Relaxed surfaces of WZn3N4 (Pmn21)

Miller indices refer to the conventional cell with roughly a = 6.5 Å, b = 5.7 Å, c = 5.2 Å. A slab's termination, or an adsorbate's site, needn't be the most stable one. Unless it was free, the lattice is the bulk crystal's, which may come from another functional.

A (010) slab (16 N, 4 W and 12 Zn atoms), relaxed in r2SCAN:
32
Lattice="5.3084 0 0 0 6.5141 0 0 0 24.1205" pbc="T T F"
N 3.3 1.722 7.429
N 3.3 4.792 7.429
Zn 5.183 1.638 7.686
Zn 5.183 4.876 7.686
Zn 2.661 0 8.15
N 0.784 3.257 8.247
W 2.669 3.257 8.228
N 0.66 0 8.427
N 3.284 3.257 10.034
W 0.046 0 10.234
N 3.512 0 10.206
Zn 5.301 3.257 10.245
N 0.65 1.545 11.102
Zn 2.693 1.646 11.073
Zn 2.693 4.868 11.073
N 0.65 4.969 11.102
Zn 0.039 1.611 13.047
N 3.304 1.712 13.018
N 3.304 4.802 13.018
Zn 0.039 4.903 13.047
Zn 2.647 0 13.876
N 0.858 3.257 13.914
W 2.7 3.257 13.886
N 0.63 0 14.086
N 3.314 3.257 15.694
W 0.015 0 15.893
N 3.438 0 15.874
Zn 0.007 3.257 15.971
Zn 2.529 1.619 16.435
Zn 2.529 4.895 16.435
N 0.646 1.535 16.692
N 0.646 4.979 16.692

A (110) slab (24 N, 6 W and 18 Zn atoms), relaxed in r2SCAN:
48
Lattice="5.3084 0 0 0 8.6128 0 0 0 26.822" pbc="T T F"
N 0.664 8.094 7.46
Zn 2.55 7.868 7.654
N 3.313 6.093 7.858
Zn 5.209 6.381 7.951
N 0.668 2.349 8.526
N 3.442 0.637 8.743
W 0.025 0.651 8.747
Zn 2.565 2.362 8.762
N 0.812 5.504 9.463
W 2.678 5.487 9.481
Zn 0.023 3.674 9.849
N 3.324 3.758 9.871
N 0.62 0.027 10.452
Zn 2.653 8.568 10.587
N 3.28 6.657 10.827
Zn 0.014 6.781 10.939
Zn 2.679 3.074 11.692
N 0.642 3.162 11.748
Zn 0.025 1.23 11.944
N 3.294 1.173 12.062
N 0.631 6.059 12.729
Zn 2.667 6.143 12.69
W 0.023 4.316 13.079
N 3.472 4.318 13.101
N 0.817 0.591 13.722
W 2.678 0.593 13.743
Zn 0.013 7.379 14.132
N 3.285 7.463 14.093
N 0.64 3.736 14.761
Zn 2.679 3.679 14.878
N 3.296 1.746 15.074
Zn 0.025 1.835 15.13
Zn 2.668 6.741 15.883
N 0.626 6.864 15.995
Zn 5.307 4.954 16.235
N 3.274 4.882 16.37
N 0.669 1.151 16.951
Zn 2.677 1.235 16.973
W 0.024 8.035 17.341
N 3.467 8.018 17.359
Zn 5.22 2.547 18.06
N 0.788 4.272 18.079
W 2.679 4.258 18.075
N 3.322 2.56 18.296
Zn 2.554 7.141 18.871
N 0.659 7.429 18.964
Zn 5.204 5.654 19.168
N 3.318 5.428 19.362

A (120) slab (32 N, 8 W and 24 Zn atoms), relaxed in r2SCAN:
64
Lattice="5.3084 0 0 0 14.1944 0 0 0 25.9425" pbc="T T F"
N 3.334 3.635 7.441
Zn 5.218 3.902 7.615
N 0.683 5.678 7.693
Zn 2.57 5.381 7.797
N 3.312 0.822 8.689
W 2.683 2.547 8.792
N 0.799 2.582 8.779
Zn 5.2 0.881 8.948
N 3.451 6.399 9.247
W 0.035 6.409 9.265
N 0.675 8.096 9.567
Zn 2.577 8.047 9.774
N 3.29 11.898 10.08
Zn 2.659 13.773 10.072
Zn 5.185 12.069 10.268
N 0.655 13.868 10.297
N 3.276 3.288 10.449
Zn 5.308 3.398 10.619
N 0.624 5.3 10.71
Zn 2.661 5.175 10.782
Zn 0.019 8.958 11.228
N 3.321 9.06 11.253
N 0.803 10.826 11.436
W 2.673 10.831 11.435
N 3.505 0.373 11.94
W 0.041 0.392 11.956
N 0.639 2.159 12.117
Zn 2.689 2.236 12.062
Zn 0.045 6.001 12.502
N 3.3 5.905 12.571
Zn 2.671 7.846 12.744
N 0.638 7.907 12.871
N 3.292 11.514 13.072
Zn 0.017 11.574 13.199
Zn 2.699 13.419 13.441
N 0.646 13.516 13.371
N 3.293 3.067 13.826
Zn 0.035 2.99 13.88
W 2.695 4.834 13.987
N 0.851 4.853 14.002
W 0.019 8.59 14.508
N 3.457 8.595 14.506
N 0.667 10.36 14.69
Zn 2.674 10.462 14.715
Zn 0.006 0.051 15.161
N 3.278 14.121 15.233
Zn 2.653 1.828 15.323
N 0.622 1.938 15.494
N 3.31 5.553 15.645
Zn 2.531 7.351 15.674
Zn 0.005 5.648 15.87
N 0.636 7.522 15.863
Zn 5.231 11.374 16.169
N 3.329 11.324 16.376
N 0.797 13.021 16.696
W 2.689 13.012 16.677
Zn 2.545 4.345 16.994
N 3.453 2.644 17.163
W 0.029 2.679 17.15
N 0.658 4.404 17.253
Zn 5.224 14.039 18.146
N 3.338 13.743 18.25
Zn 2.563 1.324 18.328
N 0.68 1.591 18.502
